Relaxed structures: amorphous SiO2/HfO2 with an oxide layer of 75% W and 25% Te

Each slab has the added oxide between SiO2 below and HfO2 above. Learned potentials melted, quenched and relaxed it. DFT then relaxed only its middle, for up to 12 steps.

A slab (Hf24O118Si24Te2W6), relaxed in r2SCAN:
174
Lattice="10.5 0 0 0 10.5 0 0 0 31" pbc="T T F"
O 9.397 2.346 5.405
O 0.727 4.237 5.439
O 8.346 4.826 5.412
Si 9.644 3.925 5.807
O 1.41 1.772 5.875
O 10.32 10.194 5.896
O 6.551 6.678 6.019
O 3.377 3.662 6.083
Si 10.37 1.303 6.191
Si 1.814 3.294 6.285
O 2.364 9.515 6.4
Si 7.235 5.285 6.529
O 4.699 8.564 6.624
O 6.019 4.172 6.674
O 4.219 6.012 6.944
Si 0.819 9.331 6.851
Si 5.361 7.169 7.011
Si 4.443 4.417 7.066
O 0.429 7.787 7.179
O 9.6 4.135 7.394
Si 3.451 9.07 7.528
O 9.992 1.498 7.773
O 1.483 3.366 7.883
O 7.773 5.666 8.038
O 2.749 7.837 8.366
O 0.869 9.965 8.351
Si 0.24 4.218 8.513
Si 1.226 7.245 8.528
O 5.928 7.349 8.539
O 4.053 10.207 8.531
O 4.112 3.984 8.591
O 0.948 5.666 8.624
Si 10.428 0.563 9.026
Si 7.152 6.557 9.25
O 9.071 10.405 9.584
O 6.418 0.255 9.779
O 9.915 3.718 9.811
O 0.662 7.763 9.933
Si 4.843 10.369 9.946
O 8.187 7.584 9.983
Si 3.604 4.177 10.1
O 0.806 1.222 10.194
O 6.63 5.574 10.434
O 2.211 3.407 10.484
Si 7.85 0.323 10.556
O 3.379 5.729 10.572
O 4.582 9.006 10.797
O 4.196 1.039 10.867
O 8.235 1.861 11.034
O 4.773 3.607 11.051
Si 9.221 3.175 11.187
Si 1.369 2.272 11.285
Si 0.878 7.844 11.519
Si 8.368 8.09 11.545
O 7.786 9.619 11.673
O 2.02 8.977 11.791
O 8.463 4.395 11.905
Si 7.199 5.415 11.954
O 0.045 2.817 12.069
Si 3.042 6.077 12.143
O 9.901 8.16 12.07
Si 3.622 8.876 12.108
O 1.46 6.462 12.185
O 7.624 6.921 12.429
Si 3.826 1.165 12.456
O 2.271 1.628 12.454
Si 4.787 3.854 12.654
O 3.878 7.377 12.67
O 6.117 4.727 12.95
O 3.469 4.768 13.011
O 3.975 10.159 13.064
O 4.678 2.329 13.244
O 9.127 1.588 15.093
Te 0.356 3.288 15.211
O 0.899 9.719 15.508
O 1.479 1.857 15.621
O 1.882 4.466 15.688
O 3.772 0.753 15.78
O 7.543 3.913 15.802
O 6.476 1.301 15.851
O 4.754 4.807 15.881
W 1.949 0.184 16.424
W 8.111 2.229 16.372
O 9.901 3.386 16.785
W 4.948 1.618 16.894
W 3.043 4.726 17.111
Te 6.211 4.894 17.082
O 3.017 6.604 17.12
O 3.038 9.204 17.073
O 0.231 7.578 17.163
O 3.591 2.874 17.267
O 6.138 3.025 17.603
O 8.38 1.448 17.948
O 1.355 0.434 18.068
O 5.242 7.896 18.144
O 5.002 0.506 18.217
W 3.562 7.974 18.309
O 1.852 4.664 18.391
O 4.669 5.045 18.386
O 8.72 9.296 18.36
O 8.572 6.407 18.523
W 9.745 7.817 18.534
O 0.41 8.897 19.714
O 3.133 6.823 19.849
O 3.331 9.294 19.758
Hf 8.297 0.221 19.879
O 6.654 1.448 20.088
O 10.162 4.114 20.117
O 6.812 4.2 20.053
O 10.332 6.642 20.137
O 6.635 9.48 20.071
O 10.202 1.114 20.161
O 3.208 1.331 20.189
Hf 1.493 0.143 20.285
Hf 5.01 0.169 20.42
O 3.234 4.28 20.413
Hf 8.462 5.38 20.448
O 6.659 6.657 20.361
Hf 1.405 5.158 20.47
Hf 5.067 5.247 20.486
O 8.72 9.139 21.332
Hf 10.152 2.634 21.61
Hf 6.807 2.748 21.638
Hf 6.849 8.139 21.596
Hf 3.218 2.724 21.685
Hf 3.268 7.974 21.658
Hf 10.396 8.038 21.663
O 4.936 9.122 21.825
O 1.603 9.211 21.846
O 1.383 3.796 21.938
O 5.074 3.811 21.915
O 8.484 3.893 21.936
O 1.451 1.327 22.046
O 8.424 1.325 22.008
O 1.541 6.579 22.048
O 4.984 1.319 22.092
O 4.747 6.536 22.079
O 8.579 6.673 22.077
O 3.228 2.481 23.738
O 6.728 2.483 23.739
O 10.222 2.485 23.74
O 3.227 7.733 23.75
O 6.728 7.735 23.752
O 10.22 7.737 23.753
O 3.23 5.208 23.942
O 6.731 5.208 23.944
O 10.23 5.21 23.946
O 3.229 10.454 23.936
O 6.73 10.455 23.939
O 10.228 10.457 23.939
Hf 1.479 1.071 24.221
Hf 4.981 1.069 24.221
Hf 8.479 1.073 24.224
Hf 1.479 6.323 24.235
Hf 4.981 6.322 24.235
Hf 8.479 6.326 24.239
Hf 3.23 3.732 25.324
Hf 6.731 3.732 25.327
Hf 10.229 3.734 25.328
Hf 3.229 8.988 25.331
Hf 6.729 8.988 25.333
Hf 10.228 8.989 25.334
O 1.478 2.44 25.692
O 4.979 2.439 25.693
O 8.478 2.44 25.699
O 1.476 7.693 25.706
O 4.978 7.692 25.707
O 8.476 7.694 25.714
O 1.483 4.88 25.758
O 4.98 4.879 25.757
O 8.481 4.881 25.759
O 1.48 10.135 25.752
O 4.978 10.135 25.753
O 8.479 10.137 25.755

A slab (Hf24O118Si24Te2W6), relaxed in r2SCAN:
174
Lattice="10.5 0 0 0 10.5 0 0 0 31" pbc="T T F"
O 9.19 0.723 5.413
O 6.332 1.3 5.392
O 3.861 0.31 5.556
O 1.359 10.039 5.639
O 3.289 8.157 5.819
O 3.444 5.372 5.972
Si 7.74 1.018 6.166
Si 4.929 1.329 6.246
Si 2.856 9.693 6.201
Si 10.483 0.13 6.284
O 4.402 2.863 6.326
Si 3.821 6.833 6.598
O 5.456 6.79 6.615
Si 3.469 4.04 6.921
O 7.414 4.981 6.885
O 7.447 10.14 6.948
O 1.947 3.514 6.971
O 8.003 7.577 6.981
O 9.841 3.925 7.119
O 0.426 1.409 7.154
O 7.867 2.301 7.153
O 9.927 9.384 7.157
Si 6.879 6.454 7.31
Si 0.567 2.962 7.545
Si 8.284 3.799 7.581
Si 8.409 9.022 7.586
O 5.157 0.792 7.779
O 3.045 9.826 7.832
O 3.082 6.84 8.076
O 3.98 4.497 8.426
O 0.038 6.506 8.579
O 5.314 8.679 8.6
Si 4.472 10.071 8.605
O 6.716 6.516 8.929
O 0.556 2.949 9.164
O 8.104 3.951 9.173
Si 3.433 5.78 9.223
O 8.279 9.181 9.178
Si 5.7 7.526 9.685
O 2.065 5.179 9.995
Si 0.448 6.013 9.954
O 4.165 0.097 10.102
O 2.752 2.386 10.186
O 4.448 6.581 10.218
Si 1.5 3.464 10.391
Si 8.75 4.222 10.639
O 10.361 4.55 10.559
Si 7.783 9.184 10.716
O 6.345 8.386 10.882
Si 3.119 0.992 10.965
O 7.693 0.23 11.236
O 1.808 0.087 11.294
O 0.282 6.854 11.319
O 8.563 2.822 11.44
O 8.343 5.61 11.432
O 8.709 8.314 11.675
O 1.514 3.509 12.02
Si 8.57 1.323 12.061
Si 9.303 6.861 12.056
O 10.023 0.732 12.305
O 3.811 1.352 12.403
O 3.582 5.093 12.617
Si 0.893 10.398 12.651
O 0.668 8.915 13.153
Si 2.251 4.287 13.251
O 7.831 1.55 13.529
Te 4.354 6.611 13.476
O 9.522 6.771 13.627
O 1.652 0.759 13.809
Si 3.053 1.534 13.836
O 1.388 5.395 13.959
O 2.912 7.588 14.024
O 2.844 3.098 14.184
Hf 0.794 7.288 14.41
O 3.986 0.905 14.995
O 4.728 5.688 15.071
W 7.348 1.813 15.275
O 6.4 3.29 15.516
O 6.389 0.33 15.806
O 0.426 3.567 15.923
O 0.761 8.857 15.882
O 7.325 5.648 16.061
Si 4.788 0.242 16.213
O 0.251 6.328 16.249
O 8.688 1.875 16.291
O 4.387 9.186 16.378
W 5.821 5.04 16.567
O 0.836 0.967 16.744
O 4.159 3.781 16.729
W 0.426 4.775 17.115
O 2.67 7.128 17.108
W 0.733 9.869 17.322
O 4.616 1.159 17.53
O 5.21 6.7 17.509
Te 3.202 2.541 17.672
W 3.966 7.985 17.793
O 2 4.424 18.1
O 9.488 4.479 18.139
O 9.607 9.655 18.104
O 6.16 4.382 18.194
O 2.406 9.591 18.166
O 5.581 9.179 18.705
O 3.665 2.777 19.577
O 3.578 7.902 19.67
O 7.479 0.468 19.832
O 0.719 0.422 19.868
O 0.623 5.711 19.963
O 7.71 5.761 19.965
O 0.614 8.439 20.047
O 0.595 3.179 20.062
O 7.693 3.219 20.052
O 4.156 5.337 20.095
O 4.246 0.064 20.237
Hf 9.398 4.491 20.237
Hf 6.081 4.581 20.238
O 7.663 8.572 20.154
Hf 9.458 9.701 20.173
Hf 2.264 4.487 20.262
Hf 2.327 9.684 20.314
W 6.092 9.812 20.277
Hf 4.098 1.749 21.484
Hf 0.624 1.806 21.464
Hf 7.669 1.872 21.479
Hf 4.069 6.918 21.473
Hf 0.618 7.057 21.504
Hf 7.723 7.068 21.505
O 9.355 0.689 21.577
O 5.932 6.039 21.742
O 5.706 8.576 21.71
O 2.364 0.685 21.756
O 5.953 0.703 21.752
O 5.745 3.225 21.803
O 2.346 5.903 21.788
O 9.401 5.92 21.789
O 2.466 3.205 21.9
O 2.447 8.439 21.941
O 9.419 8.468 21.941
O 9.38 3.202 21.963
O 0.63 2.087 23.589
O 4.126 2.088 23.591
O 7.629 2.087 23.59
O 0.63 7.338 23.594
O 4.127 7.337 23.595
O 7.626 7.339 23.594
O 0.627 4.609 23.782
O 4.128 4.609 23.787
O 7.628 4.609 23.785
O 0.627 9.858 23.785
O 4.13 9.861 23.784
O 7.627 9.859 23.788
Hf 2.377 3.491 24.075
Hf 5.877 3.492 24.075
Hf 9.377 3.491 24.075
Hf 2.378 8.742 24.078
Hf 5.876 8.74 24.081
Hf 9.377 8.741 24.079
Hf 0.628 0.826 25.171
Hf 4.129 0.826 25.172
Hf 7.628 0.825 25.174
Hf 0.628 6.074 25.173
Hf 4.127 6.075 25.176
Hf 7.628 6.075 25.174
O 2.376 2.115 25.547
O 5.878 2.109 25.542
O 9.377 2.111 25.544
O 9.378 7.362 25.548
O 2.375 4.924 25.602
O 5.879 4.92 25.604
O 9.378 4.922 25.602
O 2.377 7.365 25.55
O 5.875 7.36 25.55
O 2.379 10.175 25.601
O 5.877 10.169 25.609
O 9.378 10.171 25.605

A slab (Hf24O118Si24Te2W6), relaxed in r2SCAN:
174
Lattice="10.5 0 0 0 10.5 0 0 0 31" pbc="T T F"
O 3.067 4.83 5.456
O 4.667 7.1 5.525
O 5.625 4.54 5.576
O 2.52 8.545 5.652
O 5.421 1.825 5.837
O 1.335 2.779 5.866
O 0.708 10.421 5.909
Si 4.436 5.567 5.97
O 0.04 7.7 5.986
O 4.965 9.688 5.969
O 9.241 5.176 6.097
O 7.597 3.036 6.335
Si 4.02 8.399 6.261
O 3.071 0.876 6.358
Si 5.995 3.208 6.441
Si 1.106 8.886 6.369
Si 1.522 1.25 6.472
Si 2.011 4.146 6.498
Si 4.64 0.647 6.603
Si 10.241 6.297 6.764
O 1.077 5.396 6.952
Si 8.636 4.002 7.066
O 4.352 5.691 7.591
O 9.753 3.099 7.807
O 2.792 3.655 7.852
O 3.855 8.33 7.891
O 1.115 1.322 8.017
O 5.402 3.393 7.965
O 1.316 8.785 7.996
O 5.012 0.699 8.187
O 7.817 4.798 8.222
O 9.558 6.74 8.184
Si 4.153 4.334 8.45
Si 10.461 2.067 8.825
Si 2.661 8.774 8.913
Si 8.626 5.834 9.152
O 9.482 0.957 9.514
O 3.07 10.185 9.582
Si 4.51 0.433 9.699
O 0.618 2.912 10.034
O 4.078 4.667 10.008
O 7.549 6.709 9.964
O 9.483 4.991 10.204
O 2.585 7.763 10.178
O 5.649 10.066 10.464
O 4.178 1.78 10.551
Si 9.437 0.42 11.052
O 10.269 9.523 11.197
O 7.94 0.124 11.507
Si 7.108 6.63 11.525
Si 0.54 2.823 11.647
Si 4.347 5.052 11.56
O 10.405 6.884 11.648
Si 9.688 5.441 11.741
O 5.767 5.783 11.716
Si 6.62 9.742 11.737
Si 2.947 7.729 11.768
O 6.99 8.177 11.936
O 10.079 1.562 12.008
Si 3.597 2.215 12.015
O 2.033 2.549 12.13
O 3.27 6.165 12.079
Si 0.145 8.357 12.231
O 4.088 8.769 12.254
O 4.317 3.645 12.38
O 10.495 4.19 12.356
O 8.236 5.804 12.383
O 1.704 8.335 12.621
O 3.769 0.954 13.018
O 5.969 10.195 13.147
Si 4.372 9.972 13.352
O 9.904 8.596 13.685
O 0.651 6.204 14.514
O 3.884 9.527 14.804
W 0.016 7.635 15.17
O 9.488 2.315 15.738
O 3.124 6.534 16.2
O 9.139 7.207 16.231
O 1.284 8.423 16.15
O 1.807 2.197 16.292
Hf 3.553 8.472 16.514
O 5.501 7.899 16.608
Te 3.832 1.205 16.877
W 0.146 1.837 16.896
O 7.709 9.852 17.124
O 2.557 10.349 17.101
Te 2.529 5.078 17.2
O 10.483 0.09 17.307
O 5.343 4.777 17.338
O 0.677 5.563 17.434
O 4.961 10.21 17.455
O 8.265 4.612 17.601
W 6.459 8.909 17.79
Hf 9.37 6.255 18.03
O 6.448 2.375 18.091
W 6.639 4.081 18.244
O 7.454 7.353 18.374
O 3.521 2.199 18.484
O 10.418 2.671 18.509
O 2.947 8.214 18.495
Hf 1.23 9.482 18.576
O 10.399 7.845 18.841
O 3.182 5.51 18.88
O 6.013 9.058 19.612
O 2.49 0.264 19.856
O 6.731 4.703 20.016
O 0.208 10.426 20.079
O 8.92 6.106 20.168
Hf 3.118 7.07 20.224
O 5.05 0.921 20.362
W 3.507 1.808 20.361
Hf 10.249 1.909 20.412
O 1.176 6.016 20.373
O 8.453 1.275 20.507
O 5.063 6.616 20.531
Hf 6.97 7.354 20.454
O 1.479 8.363 20.528
O 8.732 8.531 20.576
O 4.27 3.41 20.822
O 1.799 2.812 20.864
W 10.29 7.491 20.878
O 10.016 3.637 21.544
Hf 5.237 4.875 21.746
O 3.522 8.813 21.656
Hf 1.632 10.023 21.748
Hf 1.369 4.623 21.773
Hf 8.269 4.601 21.825
Hf 5.223 9.954 21.789
Hf 8.475 10.248 21.794
O 6.781 8.752 21.967
O 3.196 5.693 22.081
O 3.243 0.943 22.193
O 6.963 6.178 22.218
O 10.406 0.866 22.297
O 6.726 3.598 22.292
O 10.239 6.141 22.288
O 10.419 8.71 22.267
O 6.788 0.719 22.373
O 1.555 4.946 23.905
O 5.053 4.944 23.906
O 8.552 4.945 23.904
O 1.554 10.196 23.903
O 5.053 10.194 23.904
O 8.554 10.195 23.902
O 1.555 2.223 24.098
O 5.055 2.222 24.099
O 8.554 2.222 24.097
O 1.555 7.473 24.098
O 5.054 7.471 24.101
O 8.555 7.471 24.097
Hf 3.304 1.109 24.388
Hf 6.804 1.109 24.387
Hf 10.305 1.11 24.386
Hf 3.304 6.358 24.39
Hf 6.804 6.358 24.389
Hf 10.305 6.359 24.389
Hf 1.555 3.694 25.487
Hf 5.055 3.694 25.489
Hf 8.555 3.694 25.488
Hf 1.555 8.946 25.488
Hf 5.056 8.944 25.489
Hf 8.555 8.945 25.485
O 3.305 2.547 25.912
O 6.804 2.549 25.912
O 10.304 2.547 25.911
O 3.302 4.989 25.864
O 6.804 4.99 25.864
O 10.304 4.988 25.861
O 3.304 7.798 25.914
O 6.806 7.8 25.911
O 10.305 7.798 25.913
O 3.302 10.239 25.862
O 6.805 10.24 25.861
O 10.303 10.239 25.859

A slab (Hf24O118Si24Te2W6), relaxed in r2SCAN:
174
Lattice="10.5 0 0 0 10.5 0 0 0 31" pbc="T T F"
O 4.816 9.271 5.429
O 5.303 1.534 5.555
O 7.318 10.379 5.64
O 2.946 6.941 5.652
O 1.127 8.597 5.743
O 5.71 4.229 5.856
Si 5.718 0.02 6.003
O 1.994 0.681 6.072
O 5.503 6.865 6.137
Si 4.252 7.87 6.145
O 0.053 6.23 6.219
Si 1.434 7.113 6.338
O 9.991 10.393 6.346
Si 5.011 2.874 6.437
O 3.381 3.003 6.403
O 7.854 5.862 6.355
O 0.699 2.908 6.513
O 8.59 2.023 6.63
Si 6.28 5.552 6.643
Si 1.025 9.971 6.571
Si 8.499 0.38 6.652
Si 2.096 2.129 6.828
Si 9.253 5.872 7.187
Si 9.8 2.844 7.36
O 5.594 0.103 7.626
O 3.852 8.416 7.612
O 9.397 4.352 7.726
O 5.571 2.79 7.982
O 1.685 7.072 7.957
O 1.512 9.627 8.101
O 8.112 10.235 8.095
O 6.005 5.307 8.244
O 2.183 1.842 8.433
O 9.069 6.907 8.451
Si 2.499 8.381 8.493
O 10.091 1.973 8.696
Si 6.66 10.375 8.808
Si 5.738 3.947 9.121
O 6.314 8.814 9.25
Si 0.981 1.897 9.511
O 4.373 4.006 10.001
Si 9.52 7.312 9.972
O 2.798 8.36 10.089
O 6.58 0.741 10.177
O 6.946 3.828 10.217
O 0.275 8.309 10.192
O 0.811 0.629 10.478
O 1.237 3.18 10.466
O 6.585 6.314 10.519
Si 6.726 7.929 10.527
O 8.333 8.124 10.707
O 9.925 5.96 10.79
Si 1.578 8.275 11.172
Si 6.823 4.989 11.387
Si 4.456 3.618 11.587
Si 6.274 1.151 11.739
O 4.962 2.095 11.715
O 5.843 8.368 11.768
Si 1.566 3.306 12.044
O 1.537 6.888 12.018
Si 0.801 0.428 12.077
Si 0.215 5.957 12.226
O 1.562 9.512 12.245
O 7.588 1.986 12.284
O 3.054 3.81 12.315
O 5.51 4.625 12.282
O 8.001 5.039 12.474
O 0.577 4.431 12.644
O 1.413 1.816 12.709
O 9.814 0.363 12.778
O 5.982 0.053 12.859
O 9.786 6.59 13.401
Te 9.022 1.964 13.543
W 5.989 8.786 13.637
Si 8.267 6.102 13.705
O 7.18 7.275 13.708
O 4.431 8.347 14.14
O 8.288 1.214 15.014
O 8.18 5.261 15.082
O 6.714 9.483 15.126
O 0.463 2.947 15.489
Te 6.808 4.161 15.882
O 2.852 4.519 15.938
O 5.822 1.769 16.379
O 5.647 5.548 16.364
W 1.761 3.266 16.587
Hf 7.174 0.306 16.657
O 9.874 6.711 16.739
O 2.689 1.757 16.807
O 2.413 6.849 16.838
O 3.304 9.791 16.906
O 8.403 9.068 17.224
Hf 3.958 5.584 17.445
O 7.737 4.113 17.466
W 2.708 8.395 17.735
O 0.818 8.876 17.702
Hf 4.502 1.415 17.797
W 9.715 8.029 17.791
O 5.701 10.182 17.898
O 8.174 1.412 17.995
O 4.305 3.611 18.021
O 4.488 7.609 18.035
O 1.181 3.866 18.206
Hf 8.024 2.939 19.123
O 5.99 2.231 19.42
O 3.786 0.417 19.494
O 10.204 2.121 19.535
O 3.368 5.533 19.498
O 9.313 7.319 19.468
O 2.802 8.476 19.584
Hf 4.941 9.043 19.613
O 6.784 7.747 19.668
O 9.512 9.825 19.708
O 6.384 4.803 19.837
O 9.845 4.583 19.882
O 2.651 2.816 20.041
Hf 4.629 3.828 20.078
W 0.858 3.47 20.163
O 6.667 10.084 20.186
W 8.117 8.88 20.406
O 8.104 2.1 21.046
O 4.743 7.616 21.133
Hf 9.971 0.855 21.208
Hf 6.449 6.213 21.229
Hf 9.948 6.18 21.243
Hf 2.962 6.64 21.175
Hf 2.976 1.051 21.267
Hf 6.271 1.245 21.316
O 1.088 7.304 21.263
O 1.217 4.838 21.524
O 4.629 2.393 21.587
O 1.244 10.401 21.636
O 0.835 2.377 21.657
O 4.638 5.133 21.741
O 8.309 7.658 21.732
O 4.622 10.299 21.735
O 8.156 5.165 21.798
O 8.331 10.173 21.833
O 2.934 0.94 23.377
O 6.429 0.937 23.378
O 9.934 0.936 23.383
O 2.936 6.19 23.385
O 6.431 6.186 23.387
O 9.931 6.186 23.387
O 2.928 3.663 23.579
O 6.43 3.662 23.579
O 9.934 3.659 23.578
O 2.93 8.915 23.582
O 6.432 8.909 23.577
O 9.931 8.91 23.574
Hf 1.181 4.775 23.872
Hf 4.68 4.777 23.872
Hf 8.183 4.776 23.869
Hf 1.18 10.026 23.864
Hf 4.683 10.024 23.865
Hf 8.181 10.025 23.864
Hf 2.931 2.187 24.964
Hf 6.429 2.189 24.962
Hf 9.932 2.19 24.965
Hf 2.931 7.44 24.969
Hf 6.432 7.438 24.969
Hf 9.932 7.442 24.966
O 1.189 0.894 25.337
O 4.683 0.894 25.336
O 8.174 0.897 25.334
O 1.187 6.147 25.341
O 4.681 6.143 25.346
O 8.183 6.146 25.343
O 1.179 3.334 25.397
O 4.677 3.334 25.393
O 8.183 3.336 25.39
O 1.177 8.587 25.391
O 4.683 8.584 25.39
O 8.182 8.588 25.39

A slab (Hf24O118Si24Te2W6), relaxed in r2SCAN:
174
Lattice="10.5 0 0 0 10.5 0 0 0 31" pbc="T T F"
O 3.835 1.949 5.49
O 5.42 7.312 5.489
O 4.566 9.791 5.572
O 4.214 4.76 5.737
O 7.179 9.641 5.65
O 2.009 0.063 5.924
O 2.869 7.014 6.028
O 0.617 8.298 5.981
O 9.753 10.49 5.982
Si 3.579 0.453 6.133
O 0.619 5.64 6.116
Si 5.799 8.831 6.055
Si 4.319 6.324 6.232
O 7.817 1.751 6.339
Si 3.627 3.347 6.336
Si 8.202 0.136 6.462
O 2.006 3.444 6.514
Si 0.658 9.84 6.478
O 9.778 3.491 6.624
Si 1.352 7.005 6.576
Si 0.667 4.243 6.946
Si 8.435 2.931 7.324
O 5.976 8.555 7.648
O 3.978 0.544 7.711
O 4.425 3.103 7.732
O 7.401 4.099 7.847
O 4.625 6.351 7.835
O 0.725 9.852 8.087
O 8.092 10.269 8.057
O 1.272 7.04 8.21
O 0.771 4.534 8.545
Si 4.677 1.736 8.57
O 8.822 2.155 8.691
Si 5.634 7.336 8.661
O 6.238 1.427 8.894
Si 7.788 0.97 9.105
O 6.863 6.361 9.111
Si 1.063 8.508 9.113
Si 6.968 4.741 9.311
Si 0.68 5.85 9.667
O 5.561 4.186 9.868
O 4.951 8.028 9.921
O 2.429 8.844 9.891
O 3.98 2.131 10.01
O 0.093 7.555 10.02
O 2.177 5.79 10.258
O 7.951 4.269 10.503
O 8.112 0.472 10.561
O 10.231 5.229 10.827
Si 3.714 8.463 10.85
Si 4.674 3.345 10.919
Si 9.089 4.45 11.626
O 4.095 9.841 11.597
O 3.8 4.443 11.72
Si 2.833 5.75 11.721
O 8.126 8.398 11.707
Si 7.984 10.025 11.835
O 3.467 7.242 11.876
O 5.471 2.407 12.011
O 9.666 3.141 12.476
W 4.545 0.847 12.609
O 6.603 10.375 12.573
O 9.393 10.193 12.725
O 3.019 1.561 12.783
O 1.748 5.608 12.899
O 8.571 5.111 13.076
Te 9.486 8.339 13.221
O 5.471 8.267 13.791
Si 9.353 3.887 13.938
O 4.891 0.42 14.289
Si 1.509 5.38 14.476
O 8.118 8.543 14.518
O 0.543 9.07 14.48
W 6.421 9.482 14.534
O 0.107 4.6 14.681
O 7.478 0.662 14.822
O 2.692 4.45 15.048
O 8.681 2.978 15.093
O 1.572 6.774 15.296
O 3.137 9.307 15.674
Si 8.089 1.638 15.883
W 1.495 8.569 15.945
O 5.886 9.414 16.22
Si 3.322 4.542 16.521
O 4.396 3.318 16.607
O 4.334 5.848 16.604
O 7.069 6.447 16.653
O 9.219 0.898 16.816
O 6.959 2.209 16.947
O 1.112 10.343 16.866
O 0.004 8.239 17.061
Hf 4.209 9.371 17.491
O 4.666 0.898 17.684
O 2.267 4.511 17.704
W 5.771 6.183 17.709
O 2.595 8.06 17.683
W 10.107 9.963 17.898
W 5.369 2.495 17.954
Te 10.08 3.343 18.091
O 5.508 7.971 18.213
O 8.478 9.151 18.201
O 6.247 4.446 18.284
O 9.322 4.999 18.337
O 4.061 3.103 19.249
O 9.947 0.664 19.34
O 0.723 9.184 19.361
O 8.795 2.827 19.5
O 0.884 3.24 19.486
O 3.828 6.217 19.479
O 3.654 9.601 19.453
O 6.335 2.254 19.584
O 6.477 6.373 19.629
O 1.271 6.21 19.737
Hf 2.413 7.948 19.735
Hf 2.584 4.585 19.801
Hf 7.447 8.266 19.783
O 6.334 10.006 19.772
Hf 7.89 4.856 19.988
Hf 7.84 0.893 20.256
O 8.812 6.737 20.324
O 8.643 9.467 20.852
Hf 5.041 2.717 21.223
Hf 5.017 6.314 21.222
Hf 4.853 9.834 21.182
Hf 0.045 10.033 21.191
Hf 10.427 2.757 21.304
Hf 0.011 6.211 21.265
O 3.991 1.103 21.367
O 3.949 4.516 21.393
O 9.29 4.506 21.388
O 3.786 7.982 21.378
O 6.533 4.574 21.535
O 6.367 8.04 21.598
O 1 8.115 21.616
O 1.206 1.14 21.662
O 9.165 1.262 21.698
O 1.305 4.518 21.667
O 6.529 1.162 21.762
O 0.076 2.837 23.341
O 5.322 2.853 23.339
O 0.08 6.34 23.342
O 5.325 6.343 23.34
O 0.073 9.846 23.335
O 5.323 9.84 23.332
O 2.6 2.847 23.539
O 7.85 2.846 23.534
O 2.603 6.344 23.535
O 7.855 6.341 23.529
O 2.6 9.845 23.527
O 7.847 9.842 23.538
Hf 1.485 1.094 23.821
Hf 6.737 1.095 23.821
Hf 1.487 4.595 23.827
Hf 6.734 4.595 23.824
Hf 1.487 8.095 23.819
Hf 6.736 8.09 23.82
Hf 4.071 2.846 24.925
Hf 9.321 2.842 24.923
Hf 4.072 6.345 24.925
Hf 9.32 6.34 24.922
Hf 4.071 9.844 24.915
Hf 9.323 9.841 24.92
O 0.114 1.09 25.295
O 2.924 1.093 25.346
O 5.363 1.096 25.288
O 8.174 1.095 25.348
O 0.114 4.59 25.297
O 5.365 4.598 25.299
O 0.115 8.097 25.289
O 2.924 8.098 25.346
O 5.365 8.095 25.292
O 8.174 8.088 25.348
O 2.923 4.598 25.356
O 8.173 4.595 25.351
